Relaxed structures from a DFT study of gaseous WCl(OH); name: chloro(hydroxo)tungsten

They can include metastable forms and fragments. An ion may have rearranged or come apart. Learned potentials proposed many of the starting structures.

The neutral form of WCl(OH) (1 Cl, 1 H, 1 O and 1 W atoms, triplet), relaxed in ωB97X-D3(BJ):
4
pbc="F F F"
W -0.187 -0.143 -0.54
Cl -0.869 -0.735 -2.581
O 0.377 0.323 1.123
H 0.68 0.555 1.999

The cation of WCl(OH) (1 Cl, 1 H, 1 O and 1 W atoms, charge +1, quartet), relaxed in ωB97X-D3(BJ):
4
pbc="F F F"
W 0.134 0.12 -0.668
Cl -0.711 -0.757 -2.485
O 0.344 0.364 1.098
H 0.234 0.273 2.055

The anion of WCl(OH) (1 Cl, 1 H, 1 O and 1 W atoms, charge -1, quartet), relaxed in ωB97X-D3(BJ):
4
pbc="F F F"
W -0.099 -0.099 -0.493
Cl -1.281 -0.666 -2.472
O 0.947 0.385 1.075
H 0.433 0.38 1.891
